Relaxed crystal structures

Mn2WO5 (Immm), relaxed in r2SCAN+U:
{"group": "Immm", "cell": {"a": 3.879, "b": 5.858, "c": 9.845}, "sites": [["Mn", "4i", 0, 0, 0.2435], ["W", "2b", 0, 0.5, 0.5], ["O", "2a", 0, 0, 0], ["O", "8l", 0, 0.2828, 0.358]]}

Mn2WO5 (P-1), relaxed in r2SCAN+U:
{"group": "P-1", "cell": {"a": 5.876, "b": 5.37, "c": 7.198, "alpha": 89.11, "beta": 106.97, "gamma": 63.2}, "sites": [["W", "2i", 0.2599, 0.3762, 0.2231], ["Mn", "2i", 0.715, 0.6571, 0.2771], ["Mn", "1a", 0, 0, 0], ["Mn", "1b", 0, 0, 0.5], ["O", "2i", 0.0334, 0.7611, 0.2584], ["O", "2i", 0.8306, 0.4455, 0.0436], ["O", "2i", 0.1708, 0.2617, 0.4291], ["O", "2i", 0.3596, 0.0225, 0.1499], ["O", "2i", 0.5883, 0.3488, 0.3329]]}

Mn2WO5 (Cc), relaxed in r2SCAN+U:
{"group": "Cc", "cell": {"a": 10.558, "b": 5.331, "c": 7.313, "beta": 111.15}, "sites": [["W", "4a", 0.13, 0.4934, 0.215], ["Mn", "4a", 0.3555, -0.0018, 0.2456], ["Mn", "4a", -0.0008, 0.0124, -0.0379], ["O", "4a", 0.0253, 0.7834, 0.2187], ["O", "4a", 0.9417, 0.3661, 0.0417], ["O", "4a", 0.1147, 0.3491, 0.4356], ["O", "4a", 0.1851, 0.1984, 0.1292], ["O", "4a", 0.2992, 0.6375, 0.3086]]}

Mn2WO5 (C2/m), relaxed in r2SCAN+U:
{"group": "C2/m", "cell": {"a": 5.7, "b": 14.475, "c": 5.487, "beta": 114.14}, "sites": [["Mn", "2a", 0, 0, 0], ["Mn", "2d", 0, 0.5, 0.5], ["Mn", "4g", 0, 0.2182, 0], ["W", "4h", 0, 0.1135, 0.5], ["O", "4i", 0.2095, 0, 0.6993], ["O", "8j", 0.1982, 0.099, 0.2893], ["O", "8j", 0.2113, 0.1923, 0.7561]]}

Mn2WO5 (P1), relaxed in r2SCAN+U:
{"group": "P1", "cell": {"a": 7.972, "b": 5.224, "c": 5.662, "alpha": 92.9, "beta": 57.87, "gamma": 73.28}, "sites": [["W", "1a", 0.98, 0.01, 0], ["W", "1a", 0.3753, 0.8001, 0.0531], ["Mn", "1a", 0.6398, 0.1831, 0.8673], ["Mn", "1a", -0.0068, 0.5033, 0.5059], ["Mn", "1a", 0.3556, 0.3017, 0.5808], ["Mn", "1a", 0.6396, 0.6618, 0.3977], ["O", "1a", 0.9132, 0.3287, 0.2574], ["O", "1a", 0.0992, 0.7973, 0.2326], ["O", "1a", 0.3156, 0.1429, 0.2534], ["O", "1a", 0.4742, 0.5765, 0.2274], ["O", "1a", 0.7087, 0.9992, 0.2456], ["O", "1a", 0.0812, 0.6584, 0.7651], ["O", "1a", 0.2873, -0.0134, 0.7962], ["O", "1a", 0.4802, 0.4662, 0.754], ["O", "1a", 0.6593, 0.7983, 0.7537], ["O", "1a", 0.9219, 0.2078, 0.7799]]}

Mn2WO5 (P21/c), relaxed in r2SCAN+U:
{"group": "P2_1/c", "cell": {"a": 5.505, "b": 10.574, "c": 7.643, "beta": 110.2}, "sites": [["W", "4e", 0.7721, 0.0658, 0.8143], ["Mn", "4e", 0.7775, 0.0811, 0.3243], ["Mn", "4e", 0.8658, 0.749, 0.8358], ["O", "4e", 0.9575, 0.2349, 0.8706], ["O", "4e", 0.6229, 0.9051, 0.7646], ["O", "4e", 0.4604, 0.1357, 0.7307], ["O", "4e", 0.8631, 0.0547, 0.077], ["O", "4e", 0.8978, 0.0649, 0.615]]}

Mn2WO5 (Pbca), relaxed in r2SCAN+U:
{"group": "Pbca", "cell": {"a": 7.642, "b": 10.345, "c": 10.547}, "sites": [["W", "8c", 0.8732, 0.885, 0.0647], ["Mn", "8c", 0.3784, 0.888, 0.0803], ["Mn", "8c", 0.8689, 0.9345, 0.7478], ["O", "8c", 0.8815, 0.9768, 0.2345], ["O", "8c", 0.8641, 0.8116, 0.903], ["O", "8c", 0.8764, 0.7277, 0.1325], ["O", "8c", 0.1126, 0.9339, 0.0539], ["O", "8c", 0.6405, 0.9433, 0.0645]]}

Mn2WO5 (P21/c), relaxed in r2SCAN+U:
{"group": "P2_1/c", "cell": {"a": 5.6, "b": 10.442, "c": 7.647, "beta": 110.15}, "sites": [["Mn", "4e", 0.201, 0.101, 0.1685], ["Mn", "4e", 0.2048, 0.738, 0.1845], ["W", "4e", 0.1863, 0.0832, 0.6814], ["O", "4e", 0.0572, 0.0734, 0.8754], ["O", "4e", 0.0644, 0.7361, 0.8974], ["O", "4e", 0.109, 0.0675, 0.4176], ["O", "4e", 0.4119, 0.5495, 0.2512], ["O", "4e", 0.4249, 0.2058, 0.7481]]}

Mn2WO5 (P-1), relaxed in r2SCAN+U:
{"group": "P-1", "cell": {"a": 5.55, "b": 5.24, "c": 7.863, "alpha": 104.12, "beta": 100.25, "gamma": 103.58}, "sites": [["W", "2i", 0.1802, 0.1557, 0.2093], ["Mn", "2i", 0.1887, 0.823, 0.5122], ["Mn", "2i", 0.2257, 0.4827, 0.8806], ["O", "2i", 0.1217, 0.8308, 0.0156], ["O", "2i", 0.0403, 0.423, 0.3279], ["O", "2i", 0.9258, 0.908, 0.2992], ["O", "2i", 0.4302, 0.1391, 0.3817], ["O", "2i", 0.3915, 0.3879, 0.1204]]}

Mn2WO5 (P-1), relaxed in r2SCAN+U:
{"group": "P-1", "cell": {"a": 8.19, "b": 5.241, "c": 5.725, "alpha": 93.34, "beta": 124.12, "gamma": 68.46}, "sites": [["W", "2i", 0.1979, 0.406, 0.9625], ["Mn", "2i", 0.4491, 0.2893, 0.6202], ["Mn", "2i", 0.1785, 0.9227, 0.462], ["O", "2i", 0.0915, 0.3104, 0.2179], ["O", "2i", 0.2861, 0.6396, 0.2601], ["O", "2i", 0.4722, 0.1231, 0.2571], ["O", "2i", 0.7221, 0.4674, 0.2252], ["O", "2i", 0.8878, 0.8538, 0.253]]}

Mn2WO5 (P-1), relaxed in r2SCAN+U:
{"group": "P-1", "cell": {"a": 8.19, "b": 5.351, "c": 5.998, "alpha": 62.45, "beta": 60.41, "gamma": 70.08}, "sites": [["W", "2i", 0.2202, 0.4337, 0.9433], ["Mn", "2i", 0.3801, 0.7996, 0.0333], ["Mn", "2i", 0.1196, 0.1763, 0.5783], ["O", "2i", 0.9388, 0.2737, 0.2153], ["O", "2i", 0.136, 0.5954, 0.2277], ["O", "2i", 0.3069, 0.0978, 0.211], ["O", "2i", 0.5578, 0.4332, 0.2342], ["O", "2i", 0.74, 0.8129, 0.22]]}

Mn2WO5 (C2/c), relaxed in r2SCAN+U:
{"group": "I2/a", "cell": {"a": 5.197, "b": 14.828, "c": 9.972, "beta": 88.84}, "sites": [["W", "4e", 0.25, 0.068, 0], ["W", "4e", 0.25, 0.6766, 0], ["Mn", "4e", 0.25, 0.4486, 0], ["Mn", "4d", 0.25, 0.25, 0.25], ["Mn", "8f", 0.7544, 0.3761, 0.2771], ["O", "8f", 0.5514, 0.0392, 0.1002], ["O", "8f", 0.1132, 0.142, 0.1239], ["O", "8f", 0.5985, 0.2446, 0.1244], ["O", "8f", 0.0359, 0.34, 0.1184], ["O", "8f", 0.5929, 0.4276, 0.1039]]}

Mn2WO5 (P-1), relaxed in r2SCAN+U:
{"group": "P-1", "cell": {"a": 5.206, "b": 6.056, "c": 8.176, "alpha": 75.29, "beta": 88.37, "gamma": 111.34}, "sites": [["W", "2i", 0.9623, 0.8205, 0.201], ["Mn", "2i", 0.651, 0.6067, 0.6608], ["Mn", "2i", 0.5726, 0.2624, 0.0321], ["O", "2i", 0.1992, 0.9628, 0.9442], ["O", "2i", 0.1681, 0.6274, 0.2216], ["O", "2i", 0.7418, 0.7082, 0.4038], ["O", "2i", 0.2326, 0.0875, 0.2475], ["O", "2i", 0.668, 0.564, 0.1257]]}
